Relaxed crystal structures

CaNiH3 (Pm-3m), relaxed in r2SCAN+rVV10:
{"group": "Pm-3m", "cell": {"a": 3.489}, "sites": [["Ca", "1a", 0, 0, 0], ["Ni", "1b", 0.5, 0.5, 0.5], ["H", "3c", 0, 0.5, 0.5]]}

CaNiGe3 (I4mm), relaxed in r2SCAN+rVV10:
{"group": "I4mm", "cell": {"a": 4.256, "c": 9.853}, "sites": [["Ca", "2a", 0, 0, 0], ["Ni", "2a", 0, 0, 0.6512], ["Ge", "2a", 0, 0, 0.419], ["Ge", "4b", 0, 0.5, 0.2529]]}

KNiSn3 (I4mm), relaxed in r2SCAN+rVV10:
{"group": "I4mm", "cell": {"a": 4.735, "c": 10.945}, "sites": [["K", "2a", 0, 0, 0], ["Ni", "2a", 0, 0, 0.6536], ["Sn", "2a", 0, 0, 0.4259], ["Sn", "4b", 0, 0.5, 0.2433]]}

BaNiPb3 (I4mm), relaxed in r2SCAN+rVV10:
{"group": "I4mm", "cell": {"a": 4.98, "c": 11.124}, "sites": [["Ba", "2a", 0, 0, 0], ["Ni", "2a", 0, 0, 0.6646], ["Pb", "2a", 0, 0, 0.4333], ["Pb", "4b", 0, 0.5, 0.2487]]}

Ba3NiSi (P-6m2), relaxed in r2SCAN+rVV10:
{"group": "P-6m2", "cell": {"a": 4.262, "c": 12.344}, "sites": [["Ba", "2g", 0, 0, 0.1741], ["Ba", "1d", "1/3", "2/3", 0.5], ["Ni", "1c", "1/3", "2/3", 0], ["Si", "1e", "2/3", "1/3", 0]]}

Ba3NiCu (P-6m2), relaxed in r2SCAN+rVV10:
{"group": "P-6m2", "cell": {"a": 4.33, "c": 11.908}, "sites": [["Ba", "2g", 0, 0, 0.1705], ["Ba", "1d", "1/3", "2/3", 0.5], ["Ni", "1c", "1/3", "2/3", 0], ["Cu", "1e", "2/3", "1/3", 0]]}

Ba3NiGa (P-6m2), relaxed in r2SCAN+rVV10:
{"group": "P-6m2", "cell": {"a": 4.338, "c": 12.398}, "sites": [["Ba", "2g", 0, 0, 0.1764], ["Ba", "1d", "1/3", "2/3", 0.5], ["Ni", "1c", "1/3", "2/3", 0], ["Ga", "1e", "2/3", "1/3", 0]]}

Ba3NiRh (P-6m2), relaxed in r2SCAN+rVV10:
{"group": "P-6m2", "cell": {"a": 4.285, "c": 12.076}, "sites": [["Ba", "2g", 0, 0, 0.1687], ["Ba", "1d", "1/3", "2/3", 0.5], ["Ni", "1c", "1/3", "2/3", 0], ["Rh", "1e", "2/3", "1/3", 0]]}

Ba3NiRh (R3m), relaxed in r2SCAN+rVV10:
{"group": "R3m", "cell": {"a": 4.283, "c": 36.638}, "sites": [["Ba", "3a", 0, 0, 0.0563], ["Ba", "3a", 0, 0, 0.9452], ["Ba", "3a", 0, 0, 0.5019], ["Ni", "3a", 0, 0, 0.3343], ["Rh", "3a", 0, 0, 0.6673]]}

Ba3NiPd (R3m), relaxed in r2SCAN+rVV10:
{"group": "R3m", "cell": {"a": 4.377, "c": 36.12}, "sites": [["Ba", "3a", 0, 0, 0.0563], ["Ba", "3a", 0, 0, 0.9424], ["Ba", "3a", 0, 0, 0.4993], ["Ni", "3a", 0, 0, 0.3329], ["Pd", "3a", 0, 0, 0.6659]]}

Ba3NiIr (R3m), relaxed in r2SCAN+rVV10:
{"group": "R3m", "cell": {"a": 4.27, "c": 36.793}, "sites": [["Ba", "3a", 0, 0, 0.0563], ["Ba", "3a", 0, 0, 0.9452], ["Ba", "3a", 0, 0, 0.5018], ["Ni", "3a", 0, 0, 0.3342], ["Ir", "3a", 0, 0, 0.6674]]}

Sr3NiRh (R3m), relaxed in r2SCAN+rVV10:
{"group": "R3m", "cell": {"a": 4.178, "c": 34.737}, "sites": [["Sr", "3a", 0, 0, 0.056], ["Sr", "3a", 0, 0, 0.9421], ["Sr", "3a", 0, 0, 0.4993], ["Ni", "3a", 0, 0, 0.3326], ["Rh", "3a", 0, 0, 0.6655]]}
